Relaxed structures: MgSc3Fe8

One point defect at a time was put into MgSc3Fe8: Sc vacancy (next to 12 Fe, 3 Mg and 1 Sc); Sc vacancy (next to 12 Fe and 4 Sc); Mg-on-Sc antisite (next to 12 Fe, 1 Mg and 3 Sc). The perfect cell has 36 atoms. Its lattice was held, and the atoms relaxed.

MgSc3Fe8 (R3m), spin-polarized, relaxed in r2SCAN:
{"group": "R3m", "cell": {"a": 4.987, "c": 24.439}, "sites": [["Fe", "3a", 0, 0, 0.3154], ["Fe", "3a", 0, 0, 0.8144], ["Fe", "9b", 0.0004, 0.5002, 0.5643], ["Fe", "9b", 0.0022, 0.5011, 0.0645], ["Mg", "3a", 0, 0, 0.6274], ["Sc", "3a", 0, 0, 0.0014], ["Sc", "3a", 0, 0, 0.1268], ["Sc", "3a", 0, 0, 0.5028]]}

A neutral Sc vacancy (next to 12 Fe, 3 Mg and 1 Sc) in MgSc3Fe8 (R3m), 36-atom cell, spin-polarized, relaxed in r2SCAN:
35
Lattice="0 -8.6373 0 7.4801 4.3187 0 -2.4934 1.4396 8.1464" pbc="T T T"
Fe 0.012 -2.886 0.449
Fe 4.973 -2.884 0.443
Fe 2.491 1.454 0.443
Mg 0.052 -5.727 0.937
Mg 2.492 -1.5 0.937
Mg 4.937 2.908 0.94
Fe 2.495 -5.762 2.515
Fe 1.237 -3.593 2.531
Fe 3.745 -3.598 2.515
Fe 6.23 -3.596 2.491
Fe 0.001 -1.447 2.503
Fe 4.982 -1.444 2.491
Fe 1.248 0.726 2.491
Fe 3.736 0.722 2.491
Fe 6.241 0.723 2.503
Sc -0.003 -5.755 3.995
Sc 2.489 -1.438 3.995
Sc 4.998 2.873 3.993
Fe 2.49 -4.317 4.525
Fe 0.001 -0.006 4.533
Fe 4.992 0.002 4.533
Sc 4.986 -2.88 5.041
Sc 2.494 1.441 5.041
Sc 0.003 -2.881 5.142
Fe -1.264 -5.062 6.546
Fe -1.255 -0.695 6.548
Fe 1.258 -0.693 6.546
Fe 4.961 1.434 6.548
Fe 1.264 -5.059 6.554
Fe 2.52 -2.884 6.554
Fe 3.714 -0.734 6.575
Fe -0.001 1.469 6.575
Fe 3.767 3.584 6.581
Sc 4.985 -2.88 8.12
Sc 2.493 1.441 8.12

A neutral Sc vacancy (next to 12 Fe, 3 Mg and 1 Sc) in MgSc3Fe8 (R3m), 36-atom cell, spin-polarized, relaxed in PBEsol:
35
Lattice="0 -8.3437 0 7.2259 4.1719 0 -2.4086 1.3906 7.8696" pbc="T T T"
Fe -0.012 -2.774 0.438
Fe 4.832 -2.774 0.431
Fe 2.41 1.374 0.431
Mg 0.121 -5.491 0.877
Mg 2.407 -1.531 0.877
Mg 4.703 2.847 0.879
Fe 2.41 -5.558 2.402
Fe 1.196 -3.472 2.427
Fe 3.609 -3.48 2.402
Fe 6.023 -3.469 2.398
Fe -0.005 -1.402 2.417
Fe 4.82 -1.392 2.398
Fe 1.207 0.694 2.398
Fe 3.607 0.69 2.398
Fe 6.029 0.706 2.417
Sc 0.001 -5.546 3.844
Sc 2.395 -1.4 3.844
Sc 4.828 2.775 3.844
Fe 2.404 -4.169 4.38
Fe -0.001 -0.006 4.377
Fe 4.822 0.004 4.377
Sc 4.818 -2.78 4.866
Sc 2.408 1.39 4.866
Sc 0 -2.781 5.059
Fe -1.207 -4.884 6.343
Fe 1.207 -4.885 6.349
Fe 2.425 -2.775 6.349
Fe -1.218 -0.684 6.343
Fe 1.217 -0.685 6.343
Fe 4.8 1.397 6.343
Fe 3.616 -0.694 6.353
Fe 0 1.388 6.353
Fe 3.611 3.477 6.358
Sc 4.819 -2.782 7.86
Sc 2.41 1.39 7.86

A neutral Sc vacancy (next to 12 Fe and 4 Sc) in MgSc3Fe8 (R3m), 36-atom cell, spin-polarized, relaxed in r2SCAN:
35
Lattice="0 -8.6373 0 7.4801 4.3187 0 -2.4934 1.4396 8.1464" pbc="T T T"
Fe 0.021 -2.891 0.442
Fe 4.972 -2.888 0.434
Fe 2.494 1.457 0.434
Mg 0.006 -5.762 0.97
Mg 2.5 -1.443 0.97
Mg 4.973 2.887 0.97
Fe 1.281 -3.619 2.429
Fe 2.505 -5.762 2.498
Fe 3.749 -3.607 2.498
Fe 6.234 -3.582 2.513
Fe 0.002 -1.407 2.457
Fe 4.974 -1.446 2.511
Fe 1.246 0.734 2.511
Fe 3.726 0.711 2.513
Fe 6.206 0.701 2.457
Sc 0.001 -5.614 4.055
Sc 2.369 -1.513 4.055
Sc 5.103 2.812 4.051
Fe 2.556 -4.355 4.525
Fe 4.933 -0.029 4.533
Fe -0.002 0.061 4.533
Sc 4.986 -2.878 5.032
Sc 2.492 1.44 5.032
Fe 3.748 3.594 6.549
Fe -1.26 -5.067 6.589
Fe 1.26 -5.069 6.592
Fe 2.526 -2.876 6.592
Fe -1.265 -0.691 6.586
Fe 1.265 -0.694 6.589
Fe 3.731 -0.724 6.562
Fe -0.001 1.45 6.562
Fe 4.952 1.441 6.586
Sc -0.002 -2.878 7.988
Sc 4.985 -2.881 8.107
Sc 2.495 1.442 8.107

A neutral Sc vacancy (next to 12 Fe and 4 Sc) in MgSc3Fe8 (R3m), 36-atom cell, spin-polarized, relaxed in PBEsol:
35
Lattice="0 -8.3437 0 7.2259 4.1719 0 -2.4086 1.3906 7.8696" pbc="T T T"
Fe 0.008 -2.786 0.42
Fe 4.811 -2.786 0.446
Fe 2.41 1.399 0.446
Mg 0.011 -5.558 0.945
Mg 2.41 -1.402 0.945
Mg 4.805 2.788 0.945
Fe 1.223 -3.487 2.336
Fe 2.426 -5.558 2.399
Fe 3.618 -3.494 2.399
Fe 6.024 -3.457 2.42
Fe 0.001 -1.39 2.366
Fe 4.796 -1.397 2.422
Fe 1.199 0.717 2.422
Fe 3.597 0.683 2.42
Fe 6.022 0.694 2.366
Sc 0.002 -5.355 3.924
Sc 2.23 -1.496 3.924
Sc 4.989 2.682 3.922
Fe 2.458 -4.2 4.38
Fe 4.767 -0.029 4.386
Fe 0 0.058 4.386
Sc 4.817 -2.781 4.857
Sc 2.408 1.391 4.857
Fe -1.198 -0.663 6.347
Fe 4.793 1.369 6.347
Fe 3.629 3.467 6.347
Fe -1.23 -4.879 6.354
Fe 1.232 -4.879 6.354
Fe 2.433 -2.799 6.354
Fe 1.202 -0.667 6.354
Fe 3.595 -0.706 6.356
Fe 0 1.412 6.356
Sc 0.002 -2.782 7.662
Sc 4.817 -2.777 7.855
Sc 2.405 1.388 7.855

A neutral Mg-on-Sc antisite (next to 12 Fe, 1 Mg and 3 Sc) in MgSc3Fe8 (R3m), 36-atom cell, spin-polarized, relaxed in r2SCAN:
36
Lattice="0 -8.6373 0 7.4801 4.3187 0 -2.4934 1.4396 8.1464" pbc="T T T"
Fe -0.001 -2.874 0.44
Fe 4.982 -2.881 0.44
Fe 2.498 1.437 0.438
Mg 0.001 -5.759 0.968
Mg 2.493 -1.438 0.961
Mg 4.985 2.879 0.961
Fe 2.49 -5.756 2.496
Fe 1.247 -3.603 2.492
Fe 3.74 -3.598 2.497
Fe 6.237 -3.597 2.492
Fe -0.001 -1.44 2.497
Fe 4.99 -1.439 2.492
Fe 1.243 0.721 2.496
Fe 3.739 0.72 2.5
Fe 6.235 0.716 2.492
Mg 0 -5.758 4.019
Sc 2.493 -1.44 4.01
Sc 4.987 2.88 4.01
Fe 2.506 -4.311 4.539
Fe 0 -0.015 4.539
Fe 4.974 0.008 4.536
Sc 0 -2.896 5.037
Sc 5.001 -2.871 5.037
Sc 2.478 1.448 5.038
Fe -1.242 -5.041 6.57
Fe 1.243 -5.04 6.575
Fe 2.496 -2.873 6.569
Fe -1.251 -0.725 6.569
Fe 1.251 -0.725 6.568
Fe 3.734 -0.721 6.564
Fe 0 1.443 6.575
Fe 4.985 1.445 6.564
Fe 3.747 3.598 6.568
Sc -0.005 -2.88 8.11
Sc 4.985 -2.875 8.11
Sc 2.499 1.436 8.11

A neutral Mg-on-Sc antisite (next to 12 Fe, 1 Mg and 3 Sc) in MgSc3Fe8 (R3m), 36-atom cell, spin-polarized, relaxed in PBEsol:
36
Lattice="0 -8.3437 0 7.2259 4.1719 0 -2.4086 1.3906 7.8696" pbc="T T T"
Fe 0 -2.786 0.441
Fe 4.822 -2.779 0.441
Fe 2.404 1.393 0.443
Mg 2.409 -1.392 0.927
Mg 4.819 2.782 0.927
Mg -0.001 -5.562 0.956
Fe 2.403 -5.564 2.41
Fe 1.201 -3.482 2.406
Fe 3.617 -3.475 2.403
Fe 6.024 -3.472 2.406
Fe 0 -1.395 2.403
Fe 4.822 -1.39 2.406
Fe 1.203 0.701 2.41
Fe 3.608 0.698 2.406
Fe 6.024 0.691 2.406
Mg 0 -5.562 3.853
Sc 2.408 -1.391 3.851
Sc 4.818 2.782 3.851
Fe 2.413 -4.17 4.378
Fe 0 -0.005 4.378
Fe 4.814 0.002 4.379
Sc -0.001 -2.816 4.862
Sc 4.847 -2.763 4.862
Sc 2.379 1.407 4.864
Fe 2.413 -2.781 6.346
Fe -1.202 -0.7 6.346
Fe 1.202 -0.7 6.346
Fe 3.611 -0.69 6.348
Fe 4.812 1.39 6.348
Fe 3.616 3.481 6.346
Fe -1.206 -4.866 6.353
Fe 1.205 -4.867 6.35
Fe 0 1.39 6.35
Sc 2.407 1.392 7.85
Sc -0.002 -2.786 7.85
Sc 4.821 -2.777 7.85
